Relaxed structures from a DFT study of an N vacancy near the interface of Al2O3 on Al0.25Ga0.75N(0001)

They can include metastable forms and reference structures, such as a clean host or a free molecule. Learned potentials proposed many of the starting structures, and made any amorphous part.

A periodic cell (Al71Ga56H4N74O79, charge +1), relaxed in HSE06:
284
Lattice="11.4785 0 0 -0.4415 11.47 0 -0.3357 -0.4538 23.5157" pbc="T T T"
N 3.481 0.885 0.032
N 5.569 3.179 0.056
N 2.521 4.002 0.123
N 10.942 4.795 0.117
N 7.834 5.497 0.077
N 0.794 10.093 0.08
N 0.349 1.68 0.217
N 8.716 2.401 0.16
N 4.701 6.292 0.21
N 6.911 8.596 0.195
N 6.527 0.165 0.327
N 1.723 7.087 0.297
N 10.035 7.846 0.34
N 3.933 9.334 0.268
N 9.111 10.925 0.34
Al 5.166 1.461 0.729
Ga 2.177 2.184 0.722
Ga 10.467 3.009 0.748
Ga 7.339 3.72 0.684
Ga 4.312 4.466 0.764
Ga 1.212 5.254 0.8
Ga 9.562 5.997 0.804
Ga 6.529 6.764 0.778
Al 3.479 7.574 0.847
Ga 2.552 10.625 0.764
Ga 10.95 11.338 0.812
Al 8.274 0.722 0.881
Ga 0.346 8.359 0.857
Ga 8.655 9.095 0.896
Al 5.656 9.839 0.861
N 5.158 1.392 2.681
N 2.144 2.173 2.706
N 10.508 2.969 2.709
N 7.389 3.725 2.691
N 4.305 4.492 2.73
N 6.512 6.798 2.738
N 3.389 7.562 2.739
N 8.231 0.683 2.764
N 1.229 5.308 2.761
N 9.603 6.012 2.766
N 0.381 8.318 2.821
N 8.711 9.091 2.817
N 5.647 9.892 2.753
N 2.525 10.665 2.762
N 10.942 11.366 2.777
Al 6.492 0.185 3.334
Al 3.432 0.94 3.332
Ga 0.359 1.706 3.345
Ga 8.725 2.478 3.348
Ga 5.63 3.197 3.313
Ga 2.541 3.982 3.339
Ga 4.745 6.281 3.348
Ga 3.862 9.36 3.338
Ga 10.941 4.747 3.374
Ga 7.821 5.501 3.351
Al 1.677 7.045 3.368
Ga 10.046 7.802 3.37
Ga 6.939 8.575 3.398
Ga 0.787 10.114 3.422
Ga 9.143 10.888 3.382
N 6.518 0.178 5.24
N 3.396 0.905 5.255
N 0.317 1.707 5.31
N 8.78 2.475 5.311
N 5.64 3.219 5.276
N 2.537 3.982 5.296
N 10.925 4.703 5.338
N 7.807 5.546 5.309
N 4.787 6.317 5.309
N 1.659 7.053 5.272
N 10.028 7.841 5.326
N 3.83 9.384 5.295
N 9.172 10.832 5.34
N 6.983 8.561 5.352
Ga 8.28 0.688 5.925
Ga 5.19 1.444 5.903
Al 10.497 2.957 5.946
Ga 7.412 3.736 5.915
Ga 4.316 4.509 5.89
Ga 9.596 6.013 5.921
Al 6.525 6.804 5.909
Ga 3.43 7.576 5.921
Ga 0.323 8.294 5.929
Al 8.724 9.082 5.931
Ga 5.645 9.869 5.915
Al 2.658 10.67 5.948
Ga 11.361 -0.072 5.951
Ga 2.092 2.205 5.952
Ga 1.215 5.25 5.952
N 5.158 1.445 7.848
N 4.269 4.497 7.829
N 6.532 6.808 7.795
N 8.75 9.099 7.821
N 2.558 10.608 7.808
N -0.047 -0.059 7.892
N 8.286 0.705 7.879
N 2.058 2.232 7.92
N 10.5 2.903 7.853
N 7.437 3.701 7.866
N 1.249 5.232 7.921
N 9.619 6.014 7.858
N 3.433 7.624 7.865
N 0.35 8.331 7.859
N 5.581 9.879 7.856
Ga 5.627 3.24 8.442
Ga 4.761 6.297 8.418
Ga 6.958 8.617 8.442
Ga 6.501 0.194 8.506
Ga 3.396 0.937 8.518
Al 0.332 1.694 8.541
Al 8.748 2.451 8.46
Al 2.573 3.977 8.483
Ga 10.906 4.719 8.508
Ga 7.84 5.524 8.47
Ga 1.683 7.055 8.506
Ga 10.05 7.795 8.503
Al 3.861 9.373 8.472
Ga 0.807 10.095 8.544
Ga 9.19 10.882 8.497
N 8.777 2.471 10.339
N 4.769 6.281 10.333
N 5.603 3.272 10.373
N 2.652 3.983 10.388
N 7.812 5.539 10.414
N 10.066 7.763 10.443
N 6.939 8.702 10.37
N 3.853 9.418 10.359
N 9.222 10.884 10.436
N 6.462 0.209 10.46
N 3.366 0.893 10.475
N 0.304 1.68 10.486
N 10.876 4.7 10.472
N 1.692 7.034 10.47
N 0.852 10.046 10.494
Ga 7.405 3.717 10.919
Ga 1.234 5.204 10.892
Ga 5.125 1.517 11.032
Al 10.457 2.933 11.044
Al 4.384 4.563 10.99
Ga 6.505 6.868 10.963
Ga 3.496 7.6 10.973
Ga 8.749 9.109 11.001
Al 5.595 9.912 10.991
Ga 8.285 0.69 11.056
Ga 2.083 2.234 11.072
Al 2.555 10.603 11.113
Ga -0.058 -0.182 11.189
Ga 9.539 6.012 11.174
Ga 0.34 8.256 11.151
H 8.333 0.697 12.594
O 7.335 3.359 12.746
O 1.16 4.996 12.717
O 6.608 7.358 12.722
O 5.328 9.914 12.727
O 4.734 2.023 12.842
O 4.741 4.763 12.752
O 3.883 7.483 12.77
O 9.08 8.957 12.816
O 10.405 2.98 12.865
O 2.59 10.785 12.902
O 1.875 2.433 12.986
O 9.007 6.114 13.002
O 0.242 7.873 13.042
O -0.235 10.725 12.984
Al 5.692 3.381 13.631
Al 8.166 7.65 13.56
Al 0.506 3.574 13.672
Al 5.329 8.301 13.697
Al 8.755 2.85 13.753
Al 4.002 6.044 13.797
Al 0.842 6.373 13.79
Al 4.161 10.742 13.839
Al 3.323 2.161 13.985
Al 10.581 9.191 13.952
Al 1.141 11.149 14.192
O 8.698 1.277 14.618
O -0.361 5.347 14.59
O 2.419 6.17 14.647
O 5.553 0.404 14.816
O 4.156 3.523 14.845
Al 9.337 5.705 14.795
O 6.976 8.566 14.752
O 5.113 6.787 14.911
O 4.25 9.311 14.867
O 3.111 0.676 14.984
O 9.604 7.601 14.984
O 0.448 0.794 15.072
O 6.703 2.912 15.081
O 9.029 3.957 15.05
O 0.746 9.64 15.12
O 9.484 10.196 15.112
Al 10.173 0.447 15.263
Al 7.055 1.084 15.436
O 0.846 3.35 15.402
O 7.528 5.855 15.53
Al 8.015 9.545 15.84
Al 6.518 7.243 16.007
Al 7.506 4.141 16.182
Al -0.114 4.742 16.33
Al 4.526 0.752 16.355
Al 2.364 6.349 16.419
O 7.282 11.013 16.409
Al 0.553 1.932 16.561
Al 4.354 3.856 16.589
Al 4.035 9.03 16.556
O 2.521 8.101 16.73
O 10.314 1.292 16.781
O 9.753 5.69 16.816
Al 0.991 9.102 16.772
O 0.745 6.149 16.855
Al 9.649 7.47 16.909
O 6.16 1.335 17.035
O 7.993 8.174 16.977
O 3.82 2.26 17.132
O 5.932 4.416 17.229
O 5.314 7.947 17.224
O 3.269 5.11 17.292
O 10.807 8.776 17.303
O 3.956 10.66 17.301
O -0.201 3.417 17.559
O 8.493 3.707 17.67
Al 7.167 0.285 17.931
O 1.515 1.332 18.006
Al 9.611 2.387 17.956
O 1.561 9.802 18.364
Al 9.079 5.246 18.561
O 8.489 1.103 18.653
Al 3.251 2.23 18.805
O 9.724 7.107 18.862
Al 5.062 7.587 18.946
Al 5.883 4.547 19.048
Al 10.28 9.217 18.972
Al 1.52 -0.086 19.103
O 5.901 10.708 19.092
O 2.102 3.592 19.227
Al 2.921 5.222 19.245
O 8.684 10.017 19.235
Al 4.082 10.57 19.215
O -0.635 10.929 19.185
Al 0.274 3.363 19.341
O 4.643 5.923 19.309
O 3.736 8.733 19.273
O 1.675 6.564 19.359
O 3.392 0.523 19.479
O 10.551 2.065 19.485
O 4.779 3.196 19.532
O 10.636 4.84 19.515
Al 1.937 8.367 19.53
Al 9.843 0.395 19.572
O 7.52 5.12 19.579
Al -0.191 6.575 19.7
Al 7.104 9.608 19.736
O 6.481 8.02 19.821
O 0.108 8.432 19.963
O 1.576 -0.349 21.028
O 6.7 2 21.235
O 0.537 3.523 21.226
O 3.034 5.041 21.179
O 3.975 10.53 21.201
O 9.283 0.53 21.3
O 3.399 2.199 21.442
Al 5.212 2.856 21.407
O 5.781 4.678 21.433
O 2.035 8.585 21.355
Al 3.175 0.373 21.547
O 8.919 3.767 21.484
Al 7.577 5.044 21.51
O 10.805 6.29 21.467
O 7.228 9.675 21.509
O 8.006 6.842 21.618
O 4.81 7.56 21.615
O 10.018 9.197 21.646
Al 0.464 9.517 21.629
Al 2.231 3.554 21.747
Al 10.58 4.465 21.703
Al 8.319 2.039 21.775
Al 6.612 7.993 21.758
Al 4.457 5.812 21.853
Al 3.657 8.923 21.906
Al 9.617 7.459 22.023
Al 8.74 10.396 22.029
H 0.006 1.199 22.713
H 6.219 -0.307 22.818
H 1.352 6.662 22.794

A periodic cell (Al71Ga56H4N74O79, net moment 1 μB), relaxed in HSE06:
284
Lattice="11.4785 0 0 -0.4415 11.47 0 -0.3357 -0.4538 23.5157" pbc="T T T"
N 3.486 0.866 0.033
N 5.572 3.165 0.049
N 2.528 3.982 0.119
N 10.946 4.777 0.114
N 7.835 5.482 0.07
N 0.799 10.073 0.071
N 0.354 1.654 0.231
N 8.72 2.385 0.161
N 4.709 6.279 0.208
N 6.913 8.587 0.195
N 6.537 0.152 0.335
N 1.739 7.06 0.269
N 10.026 7.83 0.321
N 3.938 9.322 0.267
N 9.125 10.914 0.348
Al 5.171 1.445 0.736
Ga 2.18 2.166 0.732
Ga 7.343 3.706 0.691
Ga 10.474 2.988 0.757
Ga 4.316 4.452 0.769
Ga 1.218 5.235 0.799
Ga 9.565 5.984 0.803
Ga 6.535 6.755 0.783
Al 3.484 7.561 0.848
Ga 0.35 8.324 0.829
Ga 2.549 10.606 0.783
Al 8.287 0.706 0.897
Ga 8.661 9.086 0.904
Al 5.657 9.827 0.874
Ga 10.969 11.307 0.854
N 5.164 1.379 2.681
N 2.151 2.156 2.704
N 10.512 2.949 2.708
N 7.391 3.713 2.692
N 4.311 4.482 2.729
N 6.519 6.793 2.739
N 3.395 7.55 2.735
N 8.248 0.668 2.777
N 1.236 5.273 2.75
N 9.6 5.99 2.757
N 0.377 8.24 2.755
N 8.719 9.085 2.821
N 5.647 9.883 2.762
N 2.521 10.644 2.763
N 10.981 11.321 2.813
Al 6.502 0.175 3.346
Al 3.432 0.919 3.339
Ga 5.632 3.185 3.321
Ga 2.548 3.961 3.347
Ga 0.367 1.682 3.367
Ga 8.732 2.468 3.359
Ga 10.944 4.731 3.376
Ga 7.823 5.492 3.357
Ga 4.75 6.276 3.351
Al 1.682 7.01 3.358
Ga 10.053 7.783 3.363
Ga 6.948 8.574 3.409
Ga 3.854 9.355 3.359
Ga 9.177 10.878 3.42
Ga 0.806 10.001 3.501
N 6.531 0.183 5.248
N 3.405 0.914 5.253
N 0.306 1.794 5.31
N 8.776 2.485 5.318
N 5.643 3.222 5.28
N 2.551 3.978 5.299
N 10.918 4.724 5.337
N 7.809 5.553 5.312
N 4.798 6.327 5.309
N 1.684 6.995 5.255
N 10.032 7.849 5.315
N 3.797 9.41 5.313
N 6.987 8.579 5.361
N 9.229 10.855 5.37
Ga 0.381 8.355 5.811
Ga 8.308 0.684 5.93
Ga 5.186 1.439 5.901
Ga 2.091 2.205 5.95
Ga 7.411 3.743 5.918
Ga 4.32 4.517 5.889
Ga 1.219 5.242 5.947
Ga 9.604 6.041 5.915
Al 6.532 6.818 5.908
Ga 3.423 7.585 5.909
Al 8.749 9.107 5.93
Ga 5.621 9.88 5.916
Al 2.522 10.687 5.94
Ga 0.014 -0.028 5.996
Al 10.489 2.986 5.951
N 4.269 4.509 7.83
N 6.531 6.821 7.796
N 0.357 8.361 7.802
N 8.749 9.119 7.825
N 2.555 10.619 7.824
N 8.277 0.722 7.888
N 5.153 1.457 7.852
N 2.053 2.246 7.929
N 10.492 2.928 7.863
N 7.434 3.716 7.871
N 1.247 5.243 7.923
N 9.618 6.034 7.857
N 3.433 7.633 7.86
N 5.579 9.889 7.861
N -0.076 -0.016 7.967
Ga 5.624 3.249 8.439
Ga 4.757 6.31 8.41
Ga 6.96 8.631 8.433
Ga 6.496 0.205 8.501
Ga 3.388 0.943 8.511
Al 8.745 2.465 8.463
Al 2.57 3.989 8.479
Ga 10.903 4.739 8.503
Ga 7.842 5.54 8.463
Ga 1.67 7.08 8.473
Ga 10.069 7.821 8.471
Al 3.853 9.387 8.462
Ga 0.793 10.12 8.53
Ga 9.184 10.905 8.506
Al 0.323 1.72 8.56
N 8.773 2.487 10.345
N 4.767 6.291 10.331
N 5.601 3.283 10.375
N 2.65 3.997 10.389
N 7.81 5.553 10.412
N 10.068 7.779 10.427
N 6.937 8.712 10.368
N 3.85 9.427 10.359
N 6.457 0.219 10.463
N 3.363 0.906 10.479
N 0.302 1.704 10.507
N 10.872 4.717 10.473
N 1.687 7.048 10.455
N 0.846 10.057 10.495
N 9.206 10.899 10.456
Ga 7.402 3.733 10.917
Ga 1.231 5.22 10.88
Ga 5.121 1.526 11.025
Al 10.453 2.952 11.046
Al 4.382 4.575 10.985
Ga 6.502 6.881 10.953
Ga 3.49 7.609 10.96
Ga 8.748 9.118 10.992
Al 5.591 9.92 10.984
Ga 8.276 0.705 11.058
Ga 2.084 2.249 11.07
Ga 0.339 8.27 11.137
Al 2.55 10.613 11.105
Ga -0.063 -0.168 11.18
Ga 9.539 6.031 11.159
H 8.303 0.743 12.598
O 7.333 3.38 12.75
O 1.155 5.004 12.711
O 6.603 7.358 12.718
O 5.328 9.915 12.724
O 4.739 2.026 12.846
O 4.733 4.767 12.752
O 3.875 7.487 12.765
O 9.078 8.959 12.813
O 10.403 2.99 12.87
O 2.589 10.791 12.902
O 1.881 2.443 12.992
O 9.007 6.121 12.998
O 0.238 7.88 13.039
O -0.239 10.732 12.986
Al 5.691 3.388 13.628
Al 8.162 7.653 13.551
Al 8.753 2.853 13.748
Al 0.51 3.577 13.666
Al 5.325 8.301 13.688
Al 3.994 6.049 13.791
Al 0.837 6.379 13.781
Al 4.162 10.742 13.833
Al 10.58 9.198 13.938
Al 3.328 2.163 13.984
Al 1.142 11.152 14.187
O 8.7 1.282 14.624
O -0.363 5.358 14.593
O 2.411 6.172 14.646
O 6.973 8.566 14.749
O 5.554 0.4 14.816
O 4.158 3.525 14.848
Al 9.333 5.709 14.787
O 5.108 6.788 14.905
O 4.247 9.31 14.864
O 3.112 0.681 14.987
O 9.027 3.96 15.047
O 9.596 7.601 14.985
O 0.45 0.797 15.068
O 6.701 2.91 15.081
O 0.75 9.646 15.121
O 9.485 10.196 15.109
Al 10.176 0.447 15.259
Al 7.055 1.084 15.435
O 0.84 3.353 15.399
O 7.522 5.852 15.53
Al 8.017 9.541 15.836
Al 6.515 7.242 16.001
Al 7.507 4.139 16.181
Al -0.12 4.74 16.327
Al 4.526 0.748 16.354
Al 2.359 6.343 16.418
O 7.282 11.008 16.405
Al 0.553 1.93 16.558
Al 4.357 3.853 16.591
Al 4.032 9.025 16.552
O 2.517 8.096 16.726
O 10.316 1.282 16.781
O 9.748 5.688 16.817
Al 0.989 9.103 16.77
O 0.744 6.137 16.868
Al 9.645 7.468 16.907
O 6.161 1.329 17.035
O 7.989 8.172 16.975
O 3.822 2.257 17.135
O 5.934 4.409 17.234
O 5.312 7.942 17.22
O 3.272 5.108 17.288
O 10.806 8.772 17.301
O 3.958 10.655 17.298
O -0.202 3.409 17.554
O 8.496 3.699 17.665
Al 7.17 0.278 17.929
O 1.512 1.324 18.001
Al 9.614 2.38 17.954
O 1.562 9.797 18.361
Al 9.08 5.239 18.559
O 8.491 1.098 18.651
Al 3.261 2.225 18.811
O 9.723 7.107 18.862
Al 5.064 7.581 18.943
Al 10.28 9.207 18.976
Al 1.522 -0.091 19.103
Al 5.886 4.539 19.055
O 5.903 10.704 19.092
O 2.105 3.585 19.217
Al 2.924 5.215 19.246
O 8.683 10.012 19.222
Al 4.083 10.563 19.215
O -0.634 10.92 19.187
Al 0.276 3.359 19.337
O 4.646 5.917 19.304
O 3.736 8.727 19.262
O 1.681 6.557 19.36
O 3.394 0.515 19.471
O 10.555 2.058 19.483
O 4.782 3.186 19.533
O 10.64 4.836 19.498
Al 1.939 8.361 19.528
Al 9.845 0.387 19.571
O 7.525 5.111 19.576
Al -0.189 6.567 19.695
Al 7.107 9.606 19.739
O 6.479 8.02 19.819
O 0.113 8.421 19.957
O 1.58 -0.356 21.024
O 6.706 1.992 21.229
O 0.542 3.522 21.218
O 3.04 5.028 21.176
O 3.977 10.52 21.197
O 9.287 0.519 21.299
O 2.041 8.58 21.348
O 3.4 2.186 21.434
Al 5.217 2.843 21.42
O 5.783 4.668 21.423
O 8.924 3.755 21.48
Al 7.579 5.033 21.516
O 10.799 6.277 21.457
O 7.237 9.668 21.51
Al 3.176 0.36 21.559
O 7.999 6.833 21.607
O 4.81 7.551 21.61
O 10.018 9.187 21.631
Al 0.468 9.509 21.634
Al 10.582 4.453 21.712
Al 8.322 2.027 21.781
Al 2.235 3.542 21.75
Al 6.612 7.987 21.764
Al 4.461 5.802 21.856
Al 3.659 8.915 21.914
Al 9.611 7.449 22.012
Al 8.75 10.388 22.041
H 0.007 1.154 22.728
H 6.234 -0.322 22.827
H 1.386 6.623 22.765

A periodic cell (Al71Ga56H4N74O79, charge -1), relaxed in HSE06:
284
Lattice="11.4785 0 0 -0.4415 11.47 0 -0.3357 -0.4538 23.5157" pbc="T T T"
N 5.593 3.197 0.035
N 0.827 10.102 0.049
N 2.537 4.015 0.126
N 10.969 4.794 0.141
N 7.861 5.503 0.075
N 0.371 1.675 0.225
N 8.745 2.404 0.166
N 4.721 6.298 0.21
N 6.942 8.594 0.182
N 3.981 9.321 0.217
N 6.558 0.172 0.311
N 1.739 7.1 0.3
N 10.068 7.852 0.34
N 9.144 10.924 0.342
Al 5.194 1.47 0.717
Ga 2.194 2.187 0.729
Ga 7.367 3.727 0.699
Ga 2.612 10.642 0.699
Ga 10.5 3 0.786
Ga 4.329 4.473 0.778
Ga 1.235 5.277 0.837
Ga 9.59 6.009 0.83
Ga 6.551 6.77 0.79
Al 8.307 0.719 0.893
Al 3.493 7.586 0.851
Ga 0.377 8.393 0.903
Ga 8.685 9.095 0.912
Al 5.685 9.841 0.852
Ga 10.995 11.325 0.858
N 2.679 10.721 2.593
N 5.205 1.425 2.656
N 2.156 2.183 2.702
N 10.536 2.957 2.737
N 7.412 3.734 2.693
N 4.314 4.499 2.733
N 6.521 6.8 2.743
N 3.395 7.574 2.737
N 5.694 9.896 2.733
N 8.262 0.684 2.764
N 1.241 5.335 2.789
N 9.622 6.017 2.778
N 0.405 8.37 2.834
N 8.732 9.085 2.82
N 10.995 11.333 2.794
Al 6.516 0.19 3.331
Al 3.471 0.954 3.299
Ga 5.648 3.21 3.324
Ga 3.89 9.387 3.314
Ga 0.378 1.65 3.4
Ga 8.745 2.473 3.365
Ga 2.54 3.988 3.357
Ga 10.955 4.743 3.402
Ga 7.837 5.511 3.368
Ga 4.742 6.297 3.358
Al 1.662 7.102 3.418
Ga 10.09 7.822 3.405
Ga 6.964 8.582 3.411
Ga 9.191 10.88 3.408
Ga 1.015 10.186 3.564
N 6.5 0.186 5.234
N 3.422 0.944 5.222
N 8.771 2.469 5.325
N 5.632 3.226 5.283
N 2.502 3.99 5.311
N 7.78 5.529 5.32
N 4.753 6.317 5.316
N 1.578 7.138 5.321
N 9.955 7.784 5.341
N 3.867 9.382 5.271
N 9.085 10.818 5.346
N 0.297 1.586 5.36
N 10.915 4.667 5.361
N 6.958 8.546 5.361
Al 2.523 10.636 5.73
Ga 8.263 0.676 5.924
Ga 5.167 1.439 5.891
Ga 2.062 2.172 5.935
Ga 7.401 3.726 5.921
Ga 4.289 4.505 5.888
Ga 9.58 5.991 5.928
Al 6.497 6.796 5.909
Ga 3.379 7.605 5.907
Al 8.696 9.063 5.938
Ga 5.626 9.871 5.905
Al 10.509 2.892 5.957
Ga 1.187 5.304 5.956
Ga 0.168 8.528 6.026
Ga 10.916 11.107 6.041
N 2.494 10.588 7.712
N 5.129 1.437 7.848
N 4.246 4.489 7.834
N 6.505 6.797 7.801
N 8.717 9.088 7.846
N 8.254 0.699 7.892
N 2.031 2.22 7.921
N 10.475 2.896 7.872
N 7.412 3.688 7.879
N 1.228 5.216 7.937
N 9.587 5.994 7.876
N 3.404 7.615 7.867
N 5.552 9.875 7.857
N -0.106 -0.05 8.007
N 0.308 8.278 7.98
Ga 5.598 3.226 8.433
Ga 4.728 6.295 8.407
Ga 6.923 8.612 8.436
Al 3.805 9.383 8.42
Ga 6.471 0.188 8.492
Ga 3.354 0.892 8.459
Al 0.303 1.683 8.549
Al 8.726 2.439 8.463
Al 2.547 3.959 8.47
Ga 10.884 4.708 8.504
Ga 7.811 5.512 8.468
Ga 1.654 7.038 8.514
Ga 10.014 7.773 8.531
Ga 0.765 10.08 8.537
Ga 9.152 10.878 8.526
N 4.744 6.274 10.333
N 3.818 9.418 10.337
N 8.754 2.464 10.351
N 5.579 3.265 10.375
N 2.632 3.971 10.388
N 7.784 5.53 10.422
N 6.904 8.693 10.375
N 6.432 0.202 10.456
N 3.341 0.876 10.451
N 0.283 1.683 10.51
N 10.852 4.693 10.483
N 1.678 7.015 10.5
N 10.023 7.75 10.48
N 0.83 10.039 10.514
N 9.175 10.878 10.478
Ga 7.38 3.709 10.912
Ga 1.214 5.189 10.89
Ga 5.092 1.505 11.005
Al 10.437 2.928 11.044
Al 4.36 4.557 10.98
Ga 6.478 6.862 10.957
Ga 3.474 7.6 10.959
Ga 8.711 9.101 11.013
Al 5.558 9.906 10.968
Ga 8.245 0.686 11.065
Ga 2.067 2.219 11.051
Ga 0.317 8.246 11.135
Al 2.528 10.598 11.104
Ga -0.083 -0.188 11.178
Ga 9.513 5.999 11.177
H 8.245 0.731 12.605
O 1.141 4.974 12.724
O 6.593 7.345 12.725
O 5.309 9.907 12.715
O 4.727 2.01 12.838
O 7.321 3.372 12.75
O 4.717 4.754 12.751
O 3.876 7.487 12.764
O 9.052 8.957 12.836
O 10.391 2.97 12.874
O 2.58 10.792 12.904
O 1.873 2.412 12.987
O 8.99 6.104 13.018
O -0.256 10.722 12.994
O 0.222 7.868 13.051
Al 5.68 3.373 13.622
Al 8.149 7.638 13.56
Al 0.509 3.539 13.658
Al 5.317 8.299 13.686
Al 8.742 2.85 13.75
Al 3.989 6.047 13.785
Al 0.826 6.364 13.779
Al 4.155 10.74 13.832
Al 10.568 9.187 13.94
Al 3.322 2.148 13.978
Al 1.132 11.145 14.181
O 8.696 1.278 14.624
O -0.373 5.363 14.605
O 2.406 6.17 14.638
O 5.551 0.397 14.815
O 4.155 3.505 14.848
Al 9.329 5.706 14.801
O 6.963 8.561 14.754
O 5.098 6.78 14.91
O 4.244 9.309 14.865
O 3.11 0.676 14.994
O 9.588 7.602 14.994
O 0.446 0.798 15.062
O 6.697 2.905 15.079
O 9.021 3.955 15.052
O 0.752 9.646 15.123
O 9.484 10.193 15.119
Al 10.174 0.445 15.256
Al 7.052 1.079 15.432
O 0.84 3.348 15.393
O 7.518 5.85 15.536
Al 8.015 9.535 15.836
Al 6.508 7.238 16.003
Al 7.505 4.134 16.183
Al -0.115 4.739 16.325
Al 4.523 0.751 16.357
Al 2.363 6.344 16.411
O 7.28 11.005 16.401
Al 0.555 1.926 16.556
Al 4.361 3.851 16.588
Al 4.034 9.026 16.555
O 2.519 8.096 16.725
O 10.315 1.284 16.776
O 9.749 5.693 16.819
Al 0.993 9.107 16.77
O 0.751 6.131 16.871
Al 9.646 7.473 16.913
O 6.165 1.328 17.033
O 7.987 8.172 16.979
O 3.83 2.26 17.149
O 5.94 4.407 17.231
O 5.314 7.945 17.22
O 3.281 5.112 17.277
O 10.812 8.775 17.301
O 3.964 10.657 17.298
O -0.198 3.408 17.548
O 8.5 3.701 17.666
Al 7.18 0.281 17.925
O 1.507 1.319 17.989
Al 9.623 2.385 17.952
O 1.573 9.805 18.355
O 8.5 1.103 18.647
Al 9.092 5.245 18.558
Al 3.301 2.249 18.839
O 9.732 7.119 18.861
Al 5.08 7.587 18.948
Al 10.286 9.207 18.98
Al 1.528 -0.083 19.095
Al 5.905 4.551 19.053
O 5.914 10.706 19.086
O 2.118 3.597 19.205
Al 2.937 5.226 19.241
O 8.691 10.022 19.206
Al 4.095 10.57 19.212
O -0.626 10.922 19.187
Al 0.286 3.371 19.334
O 4.661 5.92 19.285
O 3.75 8.731 19.256
O 1.695 6.565 19.352
O 3.411 0.531 19.463
O 10.564 2.066 19.481
O 4.812 3.199 19.534
O 10.658 4.85 19.476
Al 1.95 8.368 19.52
Al 9.854 0.393 19.569
O 7.543 5.12 19.577
Al -0.178 6.572 19.692
Al 7.122 9.611 19.732
O 6.509 8.02 19.804
O 0.127 8.424 19.95
O 1.599 -0.343 21.005
O 6.732 2.018 21.231
O 0.557 3.542 21.216
O 3.059 5.046 21.169
O 3.993 10.53 21.171
O 9.297 0.526 21.295
O 2.06 8.592 21.332
O 3.412 2.223 21.402
Al 5.242 2.869 21.437
O 5.805 4.692 21.423
Al 3.195 0.389 21.532
O 8.953 3.772 21.486
Al 7.605 5.049 21.527
O 10.822 6.279 21.457
O 7.254 9.675 21.499
O 8.038 6.844 21.607
O 4.841 7.551 21.577
O 10.033 9.195 21.617
Al 0.488 9.524 21.631
Al 10.607 4.464 21.749
Al 8.347 2.043 21.79
Al 2.248 3.569 21.761
Al 6.643 7.99 21.76
Al 4.478 5.815 21.864
Al 3.688 8.916 21.88
Al 9.648 7.459 22.033
Al 8.766 10.395 22.041
H 0.015 1.183 22.722
H 6.257 -0.3 22.803
H 1.351 6.675 22.799
N 3.179 0.465 23.489
